Relaxed structures: Pm-3m NdZn(100) on Fm-3m TiN(100)

5 cells of NdZn(100) on 8 of TiN(100), with [02-1] along [001]; the film is strained by +3.7% and +3.7% in the plane and −5.9% along its normal. The learned potential PET-MAD placed the film on the substrate, for up to three pairs of terminations. DFT then relaxed up to 6 Å on each side of the interface, with the rest of the substrate held and the rest of the film rigid, and the same atoms of each slab alone.

The interface (48 N, 20 Nd, 48 Ti and 20 Zn atoms), relaxed in r2SCAN+rVV10:
136
Lattice="5.9858 5.9858 0 -5.9858 5.9858 0 0 0 38.4" pbc="T T F"
N -2.991 2.993 6.784
N 0.001 2.993 6.784
N -5.984 5.985 6.784
N -2.992 5.985 6.784
N 0.001 5.985 6.784
N 2.994 5.985 6.784
N -2.992 8.978 6.784
N 0.001 8.978 6.784
Ti -1.496 4.487 6.966
Ti 1.496 4.487 6.966
Ti -4.489 7.48 6.966
Ti -1.496 7.48 6.966
Ti 1.496 7.48 6.966
Ti 4.489 7.48 6.966
Ti -1.496 10.473 6.966
Ti 1.496 10.473 6.966
N -1.497 4.488 8.947
N 1.496 4.488 8.947
N -4.49 7.481 8.947
N -1.497 7.481 8.947
N 1.496 7.481 8.947
N 4.489 7.481 8.947
N -1.497 10.473 8.947
N 1.496 10.473 8.947
Ti -0.002 2.991 8.967
Ti 2.991 2.991 8.967
Ti -2.995 5.984 8.967
Ti -0.002 5.984 8.967
Ti 2.991 5.984 8.967
Ti 5.984 5.984 8.967
Ti -0.002 8.977 8.967
Ti 2.991 8.977 8.967
Ti 1.494 1.496 11.047
Ti -1.499 4.489 11.047
Ti 1.494 4.489 11.047
Ti 4.487 4.489 11.047
Ti -1.499 7.482 11.047
Ti 1.494 7.482 11.047
Ti 4.487 7.482 11.047
Ti 1.494 10.475 11.047
N -0.001 2.992 11.077
N 2.992 2.992 11.077
N -2.993 5.984 11.077
N -0.001 5.984 11.077
N 2.992 5.984 11.077
N 5.985 5.984 11.077
N -0.001 8.977 11.077
N 2.992 8.977 11.077
N 1.494 1.495 13.171
Ti -2.979 3.016 13.197
Ti -0.005 2.993 13.198
N -1.501 4.488 13.151
N 1.497 4.493 13.159
N 4.488 4.488 13.157
Ti -5.978 5.986 13.207
Ti -2.988 5.988 13.203
Ti -0.043 5.986 13.191
Ti 3.001 5.978 13.192
N -1.5 7.48 13.15
N 1.499 7.478 13.159
N 4.484 7.481 13.157
Ti -2.978 8.951 13.2
Ti -0.015 8.979 13.197
N 1.495 10.471 13.173
Ti 1.472 1.508 15.3
N -2.997 2.997 15.33
N 0.003 2.993 15.329
N 2.984 2.985 15.315
Ti -1.486 4.475 15.265
Ti 1.485 4.499 15.282
Ti 4.49 4.49 15.284
N -5.975 5.981 15.328
N -3.007 5.985 15.325
N -0.004 5.984 15.322
N 2.99 5.98 15.3
Ti -1.48 7.481 15.267
Ti 1.503 7.477 15.288
Ti 4.482 7.482 15.288
N 0.005 8.976 15.327
Ti 1.483 10.453 15.312
Ti -5.941 5.971 17.346
Ti 2.978 5.953 17.348
N 4.498 7.467 17.343
Ti -2.985 8.919 17.326
Ti -0.005 3.029 17.408
Ti -2.963 3.059 17.369
N -1.5 4.478 17.392
N 1.483 4.507 17.393
N 4.47 4.472 17.371
Ti -3.003 5.991 17.412
Ti -0.081 5.99 17.375
N -1.484 7.478 17.398
N 1.513 7.474 17.363
Ti -0.007 8.931 17.413
N 1.496 1.522 17.525
N 1.474 10.463 17.53
Zn 4.62 7.207 19.356
Zn 1.91 7.505 19.422
Zn -1.779 10.136 19.447
Zn 1.291 4.839 19.532
Zn -2.404 5.844 19.986
Nd 1.565 1.905 20.284
Nd 1.118 10.404 20.309
Nd -0.539 7.652 20.99
Nd -1.16 3.591 21.107
Nd 3.223 5.921 21.495
Zn -2.859 5.965 22.608
Zn 1.995 8.496 22.806
Zn -0.185 1.131 22.85
Zn 0.874 4.771 23.019
Zn -1.393 9.651 23.031
Nd 2.094 2.415 24.57
Nd -1.498 3.612 24.57
Nd 3.291 6.006 24.57
Nd -0.301 7.203 24.57
Nd 0.896 10.795 24.57
Zn -0.301 1.217 26.287
Zn 0.896 4.809 26.287
Zn -2.695 6.006 26.287
Zn 2.094 8.4 26.287
Zn -1.498 9.598 26.287
Nd 2.089 2.409 28.091
Nd -1.502 3.606 28.091
Nd 3.286 6 28.091
Nd -0.305 7.197 28.091
Nd 0.892 10.789 28.091
Zn -0.299 1.208 29.951
Zn 0.898 4.8 29.951
Zn -2.693 5.997 29.951
Zn 2.095 8.391 29.951
Zn -1.496 9.588 29.951
Nd 2.095 2.399 31.55
Nd -1.496 3.596 31.55
Nd 3.292 5.991 31.55
Nd -0.299 7.188 31.55
Nd 0.898 10.779 31.55

The strained slab of Pm-3m NdZn(100) alone (20 Nd and 20 Zn atoms), relaxed in r2SCAN+rVV10:
40
Lattice="5.9858 5.9858 0 -5.9858 5.9858 0 0 0 25.6" pbc="T T F"
Zn 2.063 8.517 6.816
Zn -0.224 1.403 6.883
Zn 0.933 4.81 6.882
Zn -2.797 6.228 6.882
Zn -1.642 9.644 6.882
Nd -1.561 3.748 8.419
Nd 3.278 6.152 8.417
Nd -0.302 7.297 8.416
Nd 0.841 10.879 8.417
Nd 2.062 2.528 8.528
Zn -0.352 1.327 10.281
Zn 0.859 4.943 10.281
Zn -2.722 6.102 10.281
Zn 2.061 8.515 10.271
Zn -1.511 9.718 10.281
Nd 2.061 2.53 12.003
Nd -1.531 3.727 12.003
Nd 3.258 6.121 12.003
Nd -0.333 7.318 12.003
Nd 0.864 10.91 12.003
Zn -0.333 1.333 13.72
Zn 0.864 4.924 13.72
Zn -2.728 6.121 13.72
Zn 2.061 8.516 13.72
Zn -1.531 9.713 13.72
Nd 2.056 2.524 15.524
Nd -1.535 3.721 15.524
Nd 3.254 6.115 15.524
Nd -0.338 7.313 15.524
Nd 0.859 10.904 15.524
Zn -0.331 1.323 17.384
Zn 0.866 4.915 17.384
Zn -2.726 6.112 17.384
Zn 2.063 8.506 17.384
Zn -1.529 9.704 17.384
Nd 2.063 2.515 18.983
Nd -1.529 3.712 18.983
Nd 3.26 6.106 18.983
Nd -0.332 7.303 18.983
Nd 0.865 10.895 18.983

The strained slab of Pm-3m NdZn(100) alone (20 Nd and 20 Zn atoms), relaxed in r2SCAN+rVV10:
40
Lattice="5.9858 5.9858 0 -5.9858 5.9858 0 0 0 25.6" pbc="T T F"
Nd 2.963 3.004 6.788
Nd -0.628 4.201 6.788
Nd -4.22 5.398 6.788
Nd 4.16 6.595 6.788
Nd 0.569 7.792 6.788
Zn 0.569 1.808 8.318
Zn 1.767 5.399 8.318
Zn -1.825 6.596 8.318
Zn 2.964 8.991 8.318
Zn -0.628 10.188 8.318
Nd 2.962 3.005 10.139
Nd -0.63 4.202 10.139
Nd -4.221 5.399 10.139
Nd 4.159 6.596 10.139
Nd 0.567 7.793 10.139
Zn 0.568 1.811 11.93
Zn 1.765 5.402 11.93
Zn -1.826 6.599 11.93
Zn 2.963 8.993 11.93
Zn -0.629 10.191 11.93
Nd 2.963 3.008 13.648
Nd -0.629 4.205 13.648
Nd -4.22 5.402 13.648
Nd 4.16 6.599 13.648
Nd 0.568 7.796 13.648
Zn 0.572 1.809 15.482
Zn 1.769 5.401 15.482
Zn -1.823 6.598 15.482
Zn 2.966 8.992 15.482
Zn -0.625 10.189 15.482
Nd 2.964 3 17.324
Nd -0.628 4.197 17.324
Nd -4.219 5.394 17.324
Nd 4.161 6.591 17.324
Nd 0.57 7.788 17.324
Zn 0.571 1.803 18.938
Zn 1.768 5.394 18.938
Zn -1.823 6.591 18.938
Zn 2.966 8.986 18.938
Zn -0.626 10.183 18.938
